Relaxed structures from a DFT study of an adatom of O on free-standing monolayer GeS (puckered)

They can include metastable forms and reference structures, such as a clean host or a free molecule. Learned potentials proposed many of the starting structures, and made any amorphous part.

A slab (Ge50OS50, charge +2), relaxed in HSE06:
101
Lattice="17.7165 0 0 0 23.2662 0 0 0 19" pbc="T T F"
Ge 0.002 15.682 7.432
S 0.001 19.339 7.434
S 1.818 22.302 7.524
S 15.901 22.301 7.524
Ge 0.001 0.704 7.747
Ge 3.385 17.938 7.847
Ge 14.334 17.938 7.846
Ge 3.775 0.445 7.895
Ge 13.944 0.445 7.895
Ge 7.162 0.103 7.994
Ge 10.557 0.102 7.994
S 5.3 21.82 8.04
S 12.419 21.82 8.04
Ge 7.026 18.483 8.165
Ge 10.692 18.484 8.165
S 8.859 21.666 8.214
Ge 0.001 4.878 8.419
S 1.806 3.244 8.513
S 15.913 3.244 8.513
Ge 3.628 4.843 8.483
Ge 14.09 4.843 8.483
Ge 7.147 4.753 8.577
Ge 10.572 4.753 8.577
S 5.356 3.157 8.672
S 12.363 3.157 8.672
S 8.859 17.002 8.718
S 8.859 3.064 8.758
Ge 0.001 9.271 8.792
Ge 3.569 9.285 8.805
Ge 14.15 9.285 8.805
Ge 7.113 13.846 8.771
Ge 10.606 13.846 8.771
Ge 3.637 13.894 8.813
Ge 14.082 13.894 8.813
S 1.762 16.454 8.814
S 15.955 16.451 8.811
S 5.281 16.849 8.752
S 12.438 16.85 8.751
Ge 1.356 20.52 8.791
Ge 16.363 20.52 8.792
Ge 7.109 9.32 8.874
Ge 10.61 9.32 8.874
S 1.785 7.678 9.05
S 15.934 7.678 9.05
S 5.336 7.697 9.097
S 8.859 7.695 9.129
S 12.383 7.697 9.097
S 1.78 12.298 9.131
S 15.939 12.299 9.131
Ge 0.001 13.725 9.089
S 5.359 12.262 9.221
S 12.359 12.262 9.221
S 8.859 12.291 9.262
S 3.083 19.514 9.739
S 14.636 19.513 9.739
O 0.001 20.878 9.906
S 0.001 0.74 10.115
S 3.508 0.662 10.251
S 14.211 0.662 10.251
S 6.943 19.557 10.3
S 10.775 19.557 10.3
Ge 5.121 21.178 10.303
Ge 12.597 21.177 10.303
S 7.046 0.52 10.375
S 10.672 0.52 10.375
Ge 8.859 21.106 10.542
Ge 1.748 2.284 10.709
Ge 15.971 2.284 10.709
S 0.001 5.216 10.802
Ge 8.86 2.058 10.931
Ge 5.299 2.165 10.859
Ge 12.42 2.165 10.859
S 3.549 5.225 10.856
S 7.092 5.239 10.934
S 10.627 5.239 10.934
S 14.17 5.225 10.855
S 7.109 14.86 10.986
S 10.609 14.86 10.985
S 0.001 9.927 11.128
S 3.539 9.951 11.135
S 14.18 9.951 11.135
S 3.618 14.631 11.102
S 14.101 14.632 11.102
Ge 8.859 16.52 11.099
S 7.093 9.928 11.212
S 10.626 9.928 11.212
S 0.001 14.6 11.225
Ge 1.823 16.213 11.211
Ge 15.895 16.214 11.209
Ge 5.298 16.395 11.156
Ge 12.42 16.396 11.155
Ge 1.769 6.79 11.295
Ge 5.312 6.811 11.347
Ge 12.407 6.811 11.347
Ge 15.95 6.79 11.295
Ge 8.859 6.828 11.381
Ge 1.774 11.509 11.482
Ge 5.332 11.542 11.521
Ge 12.387 11.542 11.521
Ge 15.944 11.509 11.482
Ge 8.859 11.53 11.568

A slab (Ge50OS50, charge +1, net moment 1 μB), relaxed in HSE06:
101
Lattice="17.7165 0 0 0 23.2662 0 0 0 19" pbc="T T F"
Ge 0.025 18.317 7.567
Ge 3.585 13.8 7.67
Ge 7.093 13.842 7.704
Ge 0.013 13.853 7.699
Ge 10.621 13.927 7.747
Ge 14.15 13.902 7.717
S 12.352 17.024 7.748
Ge 3.52 18.463 7.706
Ge 3.564 9.233 7.762
Ge 7.123 9.231 7.774
Ge 10.638 9.22 7.792
Ge 14.163 9.214 7.791
Ge 17.703 9.222 7.771
Ge 7.003 18.657 7.809
Ge 10.522 18.686 7.784
Ge 3.562 0.089 7.939
Ge 7.138 4.533 7.872
Ge 10.641 4.545 7.91
Ge 3.589 4.596 7.854
Ge 14.117 4.623 7.923
Ge 17.71 4.648 7.914
S 1.865 16.748 7.876
S 15.919 16.798 7.949
Ge 7.184 0.011 7.959
S 1.779 12.224 7.994
S 5.363 12.196 8.01
S 8.777 17.043 8.012
Ge 14.241 18.579 8.022
Ge 17.512 23.224 8.022
S 1.774 7.632 8.102
S 5.344 7.633 8.093
S 8.877 7.615 8.115
S 12.4 7.615 8.139
S 15.936 7.612 8.134
S 8.893 12.299 8.086
S 12.381 12.327 8.088
S 15.904 12.307 8.067
S 5.304 16.975 8.086
S 1.703 21.681 8.052
S 5.338 2.949 8.212
S 1.786 3.03 8.246
S 5.31 21.72 8.162
Ge 10.82 23.117 8.155
S 8.89 2.922 8.267
S 12.406 2.969 8.317
S 15.917 3.053 8.27
S 8.926 21.616 8.309
Ge 14.282 23.137 8.419
S 12.543 21.475 8.66
S 16.077 21.7 9.104
S 17.704 18.871 9.852
Ge 1.539 20.408 9.904
S 3.577 14.502 9.968
S 0.041 14.552 9.989
S 7.093 14.6 9.993
S 10.639 14.792 10.036
S 14.124 14.758 10.027
Ge 12.465 16.394 9.96
S 7.098 5.328 10.138
S 3.573 5.37 10.127
S 3.557 9.967 10.051
S 7.117 9.965 10.072
S 10.639 9.974 10.086
S 14.165 9.98 10.078
S 17.709 9.987 10.055
S 3.486 19.32 10.114
S 6.973 19.314 10.138
S 3.546 0.698 10.241
S 0.026 1 10.247
S 0.018 5.382 10.189
S 10.623 5.353 10.179
S 14.166 5.375 10.206
Ge 1.822 16.157 10.226
S 10.501 19.066 10.164
S 7.102 0.642 10.268
Ge 1.787 11.591 10.316
Ge 5.337 11.573 10.332
Ge 16.04 16.237 10.275
Ge 8.783 16.301 10.315
S 10.653 0.684 10.399
Ge 1.81 6.999 10.416
Ge 5.355 6.971 10.404
Ge 8.85 6.957 10.429
Ge 8.869 11.574 10.392
Ge 12.396 11.583 10.389
Ge 15.939 11.583 10.369
Ge 5.289 16.116 10.366
S 13.913 18.515 10.372
Ge 5.27 21.001 10.441
Ge 5.357 2.283 10.523
Ge 12.375 6.981 10.462
Ge 15.945 6.997 10.455
S 14.167 0.9 10.57
Ge 8.862 2.277 10.587
Ge 1.939 2.477 10.562
Ge 15.895 2.591 10.609
Ge 8.831 20.789 10.557
Ge 12.312 2.43 10.663
Ge 12.411 20.372 10.808
O 1.048 21.44 11.224
Ge 17.087 22.108 11.433

A slab (Ge50OS50, charge -1, net moment 1 μB), relaxed in r2SCAN+rVV10:
101
Lattice="17.6653 0 0 0 23.0312 0 0 0 19" pbc="T T F"
Ge 14.24 22.348 7.524
Ge 17.638 22.644 8.044
S 15.921 3.462 8.146
Ge 0.086 4.886 8.289
Ge 3.526 22.882 8.307
O 14.872 0.736 8.387
Ge 3.548 4.591 8.386
Ge 13.968 4.759 8.379
S 16.004 20.901 8.433
S 1.71 3.048 8.478
Ge 7.115 4.536 8.494
Ge 10.673 4.464 8.549
Ge 0.054 18.27 8.508
Ge 7.081 22.941 8.455
Ge 10.67 22.977 8.545
Ge 0.006 9.261 8.633
Ge 3.562 18.263 8.564
Ge 7.073 18.325 8.619
Ge 14.091 18.33 8.56
S 1.831 21.205 8.605
S 5.298 2.956 8.683
Ge 7.074 9.211 8.683
Ge 10.585 9.24 8.701
Ge 3.564 9.257 8.675
Ge 14.106 9.253 8.653
Ge 0.007 13.79 8.695
Ge 3.561 13.785 8.733
Ge 14.12 13.797 8.712
Ge 10.597 18.383 8.652
S 5.311 21.327 8.737
S 8.849 2.903 8.822
Ge 7.087 13.785 8.753
Ge 10.59 13.794 8.754
S 8.849 21.361 8.807
S 12.454 2.912 8.907
S 5.302 7.605 8.909
S 8.836 7.6 8.918
S 12.349 7.648 8.941
S 15.89 7.645 8.851
S 1.787 7.671 8.896
S 1.817 16.651 8.939
S 15.89 16.736 8.877
S 12.385 21.351 8.855
S 1.778 12.186 9.007
S 5.325 12.176 9.04
S 12.358 12.189 9.041
S 15.894 12.194 9.007
S 5.334 16.693 8.97
S 12.329 16.731 8.966
S 8.842 16.754 8.998
S 8.839 12.174 9.063
Ge 15.379 1.617 9.858
S 17.498 0.517 10.251
S 3.387 0.663 10.555
S 6.978 0.624 10.74
Ge 1.512 2.213 10.707
S 3.495 5.18 10.725
S 14.167 5.237 10.743
S 17.652 5.239 10.683
S 10.555 0.593 10.847
S 7.056 5.193 10.806
S 10.604 5.233 10.838
S 0.035 19.048 10.773
S 3.537 19.08 10.816
S 14.153 19.085 10.82
Ge 15.922 20.721 10.818
S 7.051 19.121 10.873
S 10.608 19.138 10.918
Ge 5.182 2.226 10.963
S 7.069 9.836 11.008
S 3.542 9.87 10.999
S 10.599 9.856 11.026
S 14.142 9.865 10.98
S 17.663 9.867 10.96
S 3.554 14.454 11.036
S 7.084 14.485 11.049
S 10.601 14.498 11.049
S 14.141 14.517 10.998
S 17.663 14.5 10.983
Ge 1.761 20.703 10.955
Ge 8.79 2.18 11.113
Ge 1.751 6.788 11.139
Ge 15.91 6.828 11.117
Ge 5.274 20.725 11.064
Ge 8.835 20.746 11.124
Ge 12.444 20.782 11.147
Ge 5.265 6.757 11.153
Ge 8.827 6.799 11.179
Ge 12.394 6.798 11.199
Ge 15.909 16.146 11.205
Ge 12.309 2.254 11.3
Ge 8.826 11.448 11.349
Ge 1.765 11.468 11.296
Ge 5.317 11.459 11.329
Ge 12.373 11.46 11.326
Ge 15.904 11.474 11.296
Ge 1.788 16.092 11.254
Ge 5.308 16.09 11.289
Ge 8.839 16.121 11.307
Ge 12.368 16.13 11.275
S 14.03 0.694 11.476

A slab (Ge50OS50, charge -1, net moment 1 μB), relaxed in r2SCAN+rVV10:
101
Lattice="17.6653 0 0 0 23.0312 0 0 0 19" pbc="T T F"
O 15.552 0.653 7.518
Ge 17.225 23.004 7.894
Ge 3.45 22.671 8.417
Ge 14.284 22.791 8.428
Ge 3.56 4.666 8.543
Ge 10.59 22.823 8.481
Ge 7.038 22.851 8.54
Ge 7.059 4.594 8.562
Ge 10.582 4.621 8.561
Ge 0.032 4.821 8.588
Ge 14.095 4.79 8.589
S 1.753 3.116 8.693
Ge 0.015 18.332 8.72
Ge 14.109 18.301 8.724
S 15.864 21.083 8.74
S 5.285 2.993 8.771
S 8.83 2.982 8.797
S 12.39 3.054 8.757
S 15.906 3.288 8.771
Ge 0.01 9.273 8.808
Ge 3.556 9.278 8.817
Ge 7.069 9.258 8.827
Ge 10.581 9.267 8.826
Ge 14.124 9.27 8.814
Ge 7.081 18.269 8.797
Ge 10.58 18.291 8.791
Ge 3.567 18.373 8.802
S 1.836 21.054 8.831
S 12.241 21.152 8.805
Ge 0.006 13.807 8.873
Ge 3.542 13.813 8.895
Ge 7.075 13.807 8.918
Ge 10.601 13.789 8.906
Ge 14.13 13.794 8.882
S 5.339 21.229 8.923
S 8.808 21.28 8.918
S 1.787 7.673 9.046
S 15.9 7.658 9.04
S 5.307 7.647 9.05
S 8.827 7.637 9.052
S 12.351 7.664 9.056
S 1.794 16.747 9.099
S 12.346 16.697 9.136
S 15.891 16.718 9.079
S 1.773 12.2 9.182
S 5.304 12.2 9.193
S 8.835 12.183 9.195
S 12.369 12.177 9.186
S 15.905 12.193 9.177
S 5.325 16.692 9.161
S 8.836 16.67 9.172
S 17.576 0.677 10.307
S 3.465 0.613 10.642
S 14.186 0.688 10.6
S 10.623 0.651 10.735
S 7.041 0.653 10.791
Ge 1.662 2.17 10.9
S 3.531 5.234 10.893
S 7.059 5.199 10.896
S 10.6 5.222 10.899
S 0.029 5.315 10.95
S 14.115 5.3 10.944
Ge 5.209 2.207 11.041
Ge 12.401 2.244 11.003
Ge 15.968 2.261 10.963
S 0 19.066 10.987
S 14.124 19.091 10.984
Ge 8.834 2.233 11.076
S 0.006 9.868 11.135
S 3.541 9.879 11.144
S 14.139 9.864 11.142
S 3.581 19.025 11.096
S 7.091 19.069 11.063
S 10.586 19.06 11.061
Ge 1.797 20.718 11.12
Ge 12.351 20.718 11.142
Ge 15.924 20.72 11.102
S 7.066 9.868 11.153
S 10.595 9.865 11.153
S 7.076 14.44 11.226
S 10.614 14.45 11.212
S 0.003 14.514 11.159
S 3.527 14.496 11.191
S 14.141 14.483 11.175
Ge 5.303 6.793 11.297
Ge 8.821 6.785 11.296
Ge 1.812 6.867 11.312
Ge 12.33 6.85 11.317
Ge 15.902 6.88 11.312
Ge 5.309 20.68 11.262
Ge 8.837 20.698 11.255
Ge 1.771 16.143 11.412
Ge 12.369 16.09 11.447
Ge 15.897 16.136 11.394
Ge 1.771 11.479 11.466
Ge 5.306 11.48 11.478
Ge 8.83 11.472 11.482
Ge 12.367 11.465 11.473
Ge 15.905 11.473 11.463
Ge 5.317 16.094 11.463
Ge 8.84 16.061 11.482

A slab (Ge50OS50, charge -1, net moment 1 μB), relaxed in r2SCAN+rVV10:
101
Lattice="17.6653 0 0 0 23.0312 0 0 0 19" pbc="T T F"
Ge 3.67 0.194 7.924
Ge 3.529 13.71 7.909
Ge 7.036 13.697 7.899
Ge 10.548 13.737 7.927
Ge 3.506 18.31 7.946
Ge 7.031 18.376 7.935
S 1.859 21.692 7.92
Ge 17.586 0.073 8.009
Ge 10.653 4.549 8.02
Ge 0.003 4.628 7.988
Ge 3.582 4.624 7.976
Ge 7.135 4.587 8.016
Ge 14.115 4.614 8.011
Ge 3.534 9.167 7.954
Ge 7.081 9.159 7.953
Ge 10.595 9.186 7.973
Ge 14.127 9.201 7.978
Ge 17.655 9.19 7.965
Ge 14.068 13.791 7.972
Ge 17.65 13.803 7.984
Ge 10.559 18.33 7.962
Ge 7.172 23.017 7.973
Ge 17.553 18.227 8.073
Ge 14.067 18.332 8.097
Ge 10.765 22.924 8.077
S 1.742 12.14 8.231
S 5.285 12.076 8.197
S 8.794 12.099 8.217
S 12.315 12.129 8.232
S 15.78 16.564 8.181
S 1.778 16.673 8.241
S 5.282 16.739 8.22
S 8.756 16.742 8.214
S 12.267 16.674 8.211
S 5.335 21.474 8.196
Ge 14.314 22.826 8.217
S 1.8 3.037 8.27
S 5.349 3.016 8.309
S 8.885 2.959 8.329
S 12.412 2.954 8.349
S 15.89 3.046 8.299
S 1.758 7.574 8.265
S 5.308 7.56 8.256
S 8.848 7.555 8.271
S 12.369 7.595 8.286
S 15.892 7.585 8.282
S 15.875 12.198 8.255
S 8.914 21.386 8.293
S 12.481 21.294 8.469
S 16.137 21.344 8.7
Ge 1.577 20.103 9.705
S 3.521 9.854 10.25
S 3.552 14.369 10.199
S 7.025 14.397 10.194
S 10.516 14.417 10.213
S 7.023 19.108 10.22
S 3.558 0.707 10.258
S 7.109 0.659 10.283
S 0.041 0.869 10.308
S 0.014 5.306 10.294
S 3.555 5.312 10.278
S 7.095 5.295 10.307
S 10.625 5.296 10.309
S 14.135 5.324 10.312
S 7.056 9.839 10.251
S 10.578 9.87 10.269
S 14.12 9.907 10.269
S 17.65 9.892 10.257
S 14.036 14.411 10.266
S 17.657 14.453 10.284
S 10.532 18.962 10.268
S 3.59 19.109 10.274
S 10.659 0.637 10.361
S 14.208 0.703 10.439
S 17.555 18.486 10.427
S 14.095 18.798 10.371
Ge 1.763 11.487 10.533
Ge 5.293 11.458 10.514
Ge 8.805 11.47 10.532
Ge 12.333 11.51 10.539
Ge 15.885 11.521 10.55
Ge 5.276 15.997 10.505
Ge 8.772 16.022 10.506
Ge 12.295 16.069 10.522
Ge 15.829 16.085 10.497
Ge 5.32 20.788 10.494
Ge 8.888 2.241 10.624
Ge 5.343 2.272 10.602
Ge 1.839 2.385 10.587
Ge 15.922 2.398 10.622
Ge 1.781 6.914 10.572
Ge 5.325 6.91 10.566
Ge 8.86 6.904 10.581
Ge 12.368 6.925 10.595
Ge 15.908 6.919 10.588
Ge 1.793 16.014 10.551
Ge 8.863 20.626 10.572
Ge 12.409 2.263 10.662
Ge 12.465 20.392 10.725
O 0.928 21.161 10.962
Ge 16.78 20.779 11.101

A slab (Ge50OS50, charge -1, net moment 1 μB), relaxed in HSE06:
101
Lattice="17.7165 0 0 0 23.2662 0 0 0 19" pbc="T T F"
Ge 14.292 22.526 7.503
Ge 17.705 22.8 8.032
S 15.937 3.528 8.248
Ge 3.534 23.071 8.32
O 14.905 0.691 8.361
Ge 0.069 4.948 8.399
S 16.058 21.072 8.427
Ge 3.552 4.647 8.489
Ge 13.989 4.829 8.509
Ge 0.055 18.417 8.535
Ge 7.094 23.154 8.482
S 1.702 3.114 8.555
Ge 7.133 4.582 8.599
Ge 3.574 18.408 8.595
Ge 7.091 18.472 8.649
Ge 14.134 18.479 8.581
S 1.85 21.377 8.616
Ge 10.69 23.188 8.565
Ge 10.698 4.52 8.669
Ge 10.62 18.536 8.678
S 5.306 3.004 8.757
Ge 3.571 9.339 8.807
Ge 7.09 9.298 8.82
Ge 10.608 9.33 8.838
Ge 14.142 9.348 8.793
Ge 0.005 9.352 8.768
Ge 0.005 13.905 8.782
Ge 3.569 13.901 8.822
Ge 7.103 13.9 8.841
Ge 10.618 13.909 8.841
Ge 14.158 13.911 8.798
S 5.328 21.529 8.755
S 12.405 21.543 8.833
S 8.867 21.573 8.819
S 8.871 2.948 8.909
S 15.936 16.884 8.913
S 12.48 2.977 9.025
S 15.934 7.743 8.994
S 1.787 7.756 9.031
S 1.824 16.8 8.977
S 5.349 16.841 9.016
S 8.864 16.905 9.043
S 12.36 16.888 9.003
S 5.314 7.692 9.051
S 8.856 7.691 9.065
S 12.38 7.744 9.083
S 1.782 12.305 9.116
S 5.337 12.294 9.149
S 15.937 12.313 9.116
S 8.862 12.294 9.171
S 12.391 12.307 9.15
Ge 15.402 1.571 9.83
S 17.537 0.48 10.219
S 3.381 0.643 10.559
Ge 1.489 2.175 10.74
S 6.986 0.606 10.765
S 3.503 5.226 10.83
S 17.702 5.299 10.794
S 0.037 19.224 10.788
S 3.551 19.259 10.834
S 14.194 19.271 10.824
Ge 15.977 20.897 10.813
S 10.581 0.565 10.868
S 7.072 5.236 10.912
S 14.199 5.32 10.871
S 7.072 19.31 10.886
S 10.637 19.333 10.927
Ge 5.179 2.2 11.009
S 10.63 5.291 10.958
Ge 1.769 20.879 10.965
S 3.548 9.987 11.121
S 7.085 9.958 11.135
S 14.18 9.988 11.11
S 17.712 9.988 11.086
S 3.561 14.618 11.107
S 7.102 14.645 11.121
S 10.632 14.664 11.117
S 14.179 14.684 11.064
S 17.711 14.665 11.052
Ge 5.29 20.908 11.077
Ge 8.859 20.941 11.131
Ge 12.478 20.978 11.127
Ge 8.813 2.146 11.171
Ge 15.961 6.893 11.247
S 10.625 9.979 11.153
Ge 15.953 16.316 11.245
Ge 1.757 6.836 11.258
Ge 5.276 6.796 11.277
Ge 8.84 6.843 11.309
Ge 12.418 6.867 11.33
Ge 1.791 16.259 11.298
Ge 5.323 16.253 11.34
Ge 12.402 16.301 11.315
Ge 12.333 2.232 11.384
Ge 1.769 11.59 11.405
Ge 5.326 11.579 11.438
Ge 12.404 11.585 11.438
Ge 15.949 11.598 11.406
Ge 8.862 16.285 11.355
S 14.077 0.696 11.497
Ge 8.846 11.573 11.459

A slab (Ge50OS50, charge -1, net moment 1 μB), relaxed in HSE06:
101
Lattice="17.7165 0 0 0 23.2662 0 0 0 19" pbc="T T F"
O 15.581 0.594 7.502
Ge 17.252 23.19 7.868
Ge 3.473 22.815 8.38
Ge 14.325 22.985 8.439
Ge 3.566 4.709 8.54
Ge 7.059 23.021 8.529
Ge 10.617 23.004 8.476
Ge 7.073 4.633 8.565
Ge 10.599 4.666 8.573
Ge 14.124 4.831 8.597
Ge 0.018 4.859 8.585
S 1.75 3.165 8.683
Ge 0.005 18.499 8.737
S 5.294 3.035 8.762
S 8.846 3.021 8.796
S 12.409 3.104 8.764
S 15.937 3.317 8.762
Ge 7.084 9.344 8.846
Ge 0.002 9.355 8.825
Ge 3.558 9.359 8.832
Ge 14.158 9.352 8.837
Ge 7.106 18.418 8.814
Ge 10.61 18.444 8.813
Ge 3.581 18.537 8.816
Ge 14.145 18.463 8.751
S 1.858 21.2 8.807
S 12.278 21.345 8.815
S 15.893 21.276 8.752
Ge 10.606 9.351 8.85
Ge 0 13.932 8.892
Ge 3.547 13.94 8.912
Ge 7.093 13.931 8.94
Ge 10.63 13.911 8.931
Ge 14.167 13.918 8.907
S 5.365 21.395 8.932
S 8.835 21.461 8.932
S 5.316 7.732 9.067
S 8.846 7.723 9.075
S 12.38 7.745 9.076
S 15.939 7.74 9.056
S 1.783 7.753 9.057
S 1.793 16.915 9.106
S 15.931 16.878 9.099
S 1.772 12.325 9.198
S 5.313 12.324 9.209
S 8.858 12.304 9.214
S 12.403 12.298 9.208
S 15.947 12.316 9.197
S 5.343 16.842 9.172
S 8.865 16.817 9.192
S 12.381 16.851 9.16
S 17.617 0.682 10.27
S 3.463 0.594 10.577
S 14.221 0.695 10.582
S 10.645 0.649 10.711
S 7.05 0.644 10.758
Ge 1.665 2.157 10.865
Ge 16.015 2.268 10.939
S 3.536 5.29 10.887
S 7.071 5.255 10.895
S 10.618 5.279 10.906
S 0.019 5.365 10.943
S 14.149 5.355 10.948
Ge 5.205 2.186 11.009
Ge 12.422 2.246 10.99
S 14.16 19.271 11.004
S 17.713 19.252 10.996
Ge 8.847 2.224 11.058
S 0.001 9.97 11.145
S 3.594 19.194 11.105
S 7.115 19.232 11.076
S 10.615 19.233 11.075
Ge 1.813 20.897 11.099
Ge 15.964 20.9 11.112
S 3.543 9.982 11.153
S 7.078 9.975 11.165
S 10.622 9.969 11.17
S 14.176 9.965 11.157
S 3.531 14.644 11.2
S 7.092 14.578 11.242
S 10.643 14.584 11.231
S 14.182 14.623 11.194
S 0.001 14.661 11.17
Ge 12.377 20.896 11.151
Ge 5.31 6.846 11.301
Ge 8.834 6.839 11.307
Ge 1.809 6.916 11.311
Ge 12.358 6.904 11.325
Ge 15.943 6.933 11.318
Ge 5.33 20.845 11.269
Ge 8.86 20.868 11.265
Ge 1.772 16.294 11.414
Ge 15.94 16.279 11.407
Ge 1.771 11.581 11.475
Ge 5.312 11.584 11.487
Ge 8.851 11.576 11.494
Ge 12.399 11.567 11.488
Ge 15.948 11.574 11.476
Ge 5.33 16.236 11.47
Ge 8.864 16.195 11.498
Ge 12.402 16.226 11.466

A slab (Ge50OS50, charge -2), relaxed in r2SCAN+rVV10:
101
Lattice="17.6653 0 0 0 23.0312 0 0 0 19" pbc="T T F"
O 15.904 0.69 7.313
Ge 14.375 22.894 7.814
Ge 17.43 22.89 7.817
Ge 3.482 22.598 8.476
Ge 10.649 22.598 8.472
Ge 7.066 4.613 8.579
Ge 3.566 4.681 8.555
Ge 10.566 4.681 8.554
Ge 0.033 4.839 8.558
Ge 14.1 4.84 8.558
S 15.9 21.033 8.561
Ge 7.064 22.764 8.615
S 1.76 3.137 8.673
S 12.372 3.139 8.671
S 15.899 3.325 8.675
S 5.294 3.01 8.773
S 8.838 3.011 8.772
Ge 0.034 18.367 8.813
Ge 14.101 18.365 8.811
Ge 0.01 9.323 8.906
Ge 3.553 9.327 8.94
Ge 10.58 9.327 8.939
Ge 14.123 9.323 8.904
S 1.9 20.968 8.947
S 12.229 20.967 8.939
Ge 7.066 9.318 8.958
Ge 0.007 13.851 9.032
Ge 14.126 13.851 9.031
Ge 7.066 18.214 9.001
Ge 3.579 18.35 8.995
Ge 10.553 18.35 8.992
S 1.784 7.718 9.113
S 5.308 7.697 9.138
S 8.824 7.697 9.137
S 12.348 7.717 9.112
S 15.899 7.709 9.088
Ge 3.537 13.848 9.097
Ge 7.066 13.848 9.137
Ge 10.596 13.848 9.095
S 5.349 21.183 9.058
S 8.781 21.184 9.056
S 15.9 16.76 9.181
S 1.765 12.229 9.341
S 12.368 12.229 9.338
S 15.899 12.24 9.312
S 1.802 16.744 9.274
S 12.331 16.745 9.27
S 5.294 12.224 9.373
S 8.838 12.224 9.372
S 5.317 16.641 9.394
S 8.817 16.642 9.393
S 14.19 0.656 10.221
S 17.609 0.655 10.223
S 10.659 0.635 10.649
S 3.474 0.636 10.652
S 7.067 0.678 10.815
Ge 15.899 2.161 10.829
Ge 1.632 2.161 10.877
Ge 12.5 2.162 10.875
S 3.527 5.232 10.91
S 7.067 5.201 10.92
S 10.606 5.233 10.909
S 0.015 5.298 10.934
S 14.117 5.298 10.935
Ge 15.9 20.876 10.919
Ge 5.225 2.219 11.043
Ge 8.909 2.218 11.041
S 14.163 19.142 11.05
S 17.635 19.14 11.054
S 14.14 9.875 11.242
S 17.658 9.875 11.243
Ge 1.795 20.717 11.236
Ge 12.338 20.719 11.228
Ge 12.344 6.839 11.35
Ge 15.899 6.858 11.337
S 3.527 9.877 11.277
S 7.067 9.88 11.294
S 10.606 9.877 11.275
S 14.148 14.547 11.31
S 17.65 14.546 11.312
S 3.581 19.012 11.284
S 10.553 19.014 11.28
S 7.067 19.056 11.254
Ge 1.789 6.838 11.351
Ge 5.302 6.776 11.354
Ge 8.83 6.776 11.353
S 3.501 14.484 11.403
S 10.633 14.484 11.4
Ge 5.302 20.676 11.408
Ge 8.831 20.678 11.406
S 7.067 14.402 11.456
Ge 15.899 16.217 11.493
Ge 1.756 11.477 11.606
Ge 5.294 11.479 11.638
Ge 8.84 11.479 11.637
Ge 12.377 11.478 11.604
Ge 15.899 11.485 11.581
Ge 1.755 16.165 11.575
Ge 12.378 16.166 11.572
Ge 5.307 16.063 11.687
Ge 8.827 16.063 11.686

A slab (Ge50OS50, charge -2), relaxed in r2SCAN+rVV10:
101
Lattice="17.6653 0 0 0 23.0312 0 0 0 19" pbc="T T F"
O 15.356 0.195 7.384
Ge 17.013 22.542 7.712
Ge 13.681 0.404 7.902
Ge 10.566 22.748 8.34
Ge -0.001 4.764 8.431
Ge 3.47 22.547 8.358
S 1.724 3.076 8.542
Ge 7.012 4.65 8.521
Ge 3.514 4.651 8.459
Ge 14.085 4.851 8.511
Ge 7.04 22.776 8.474
S 15.842 3.243 8.567
Ge 10.512 4.771 8.557
S 15.971 20.552 8.595
S 5.263 3.012 8.679
S 8.799 3.073 8.719
S 12.314 3.234 8.716
Ge 14.073 18.334 8.716
Ge 0.005 18.529 8.727
S 12.34 21.229 8.664
Ge 0.004 9.324 8.824
Ge 14.122 9.31 8.837
Ge 10.584 18.234 8.808
Ge 3.529 9.325 8.861
Ge 7.039 9.309 8.897
Ge 10.575 9.306 8.882
Ge 14.132 13.832 8.943
Ge 3.593 18.231 8.888
Ge 7.094 18.193 8.899
S 1.887 20.955 8.875
S 5.371 21.157 8.923
S 8.799 21.216 8.887
S 1.766 7.706 9.025
S 15.9 7.702 9.015
Ge 7.094 13.783 9.044
Ge 10.598 13.782 9.017
Ge 0.015 13.886 8.955
Ge 3.566 13.875 9.047
S 15.903 16.807 9.037
S 5.272 7.687 9.066
S 8.803 7.689 9.081
S 12.348 7.693 9.057
S 15.913 12.24 9.232
S 12.318 16.644 9.192
S 1.864 16.651 9.214
S 8.847 12.145 9.3
S 5.314 12.196 9.298
S 12.383 12.188 9.26
S 1.773 12.264 9.259
S 5.38 16.599 9.317
S 8.857 16.625 9.289
S 17.488 0.542 10.04
S 14.078 0.719 10.306
S 3.445 0.591 10.526
S 10.599 0.691 10.568
S 7.028 0.672 10.689
Ge 1.538 2.035 10.713
Ge 15.917 2.146 10.742
S 3.483 5.192 10.815
S 17.658 5.245 10.803
Ge 5.174 2.197 10.937
Ge 12.384 2.251 10.932
S 7.018 5.218 10.867
S 10.56 5.279 10.909
S 14.13 5.294 10.878
Ge 15.952 20.696 10.905
Ge 8.826 2.243 10.973
S 10.637 19.131 11.022
S 14.095 19.089 10.972
Ge 12.406 20.807 11.004
S 0.071 18.999 11.068
S 7.132 19.063 11.133
Ge 1.751 6.794 11.247
S 7.052 9.837 11.234
S 10.616 9.84 11.219
S -0.001 9.885 11.156
S 3.508 9.887 11.196
S 14.154 9.858 11.17
S 14.17 14.54 11.216
S 17.649 14.578 11.231
S 3.645 18.985 11.166
Ge 1.846 20.655 11.175
Ge 8.87 20.716 11.232
Ge 5.233 6.766 11.28
Ge 8.767 6.821 11.312
Ge 15.925 6.84 11.257
Ge 12.352 6.854 11.301
S 10.634 14.402 11.324
Ge 5.339 20.661 11.277
S 3.57 14.421 11.364
S 7.125 14.381 11.363
Ge 15.908 16.258 11.355
Ge 1.752 11.503 11.519
Ge 12.387 11.453 11.531
Ge 15.907 11.491 11.496
Ge 12.368 16.104 11.491
Ge 1.815 16.16 11.487
Ge 8.833 11.431 11.572
Ge 5.292 11.468 11.562
Ge 5.351 16.021 11.616
Ge 8.874 16.017 11.595
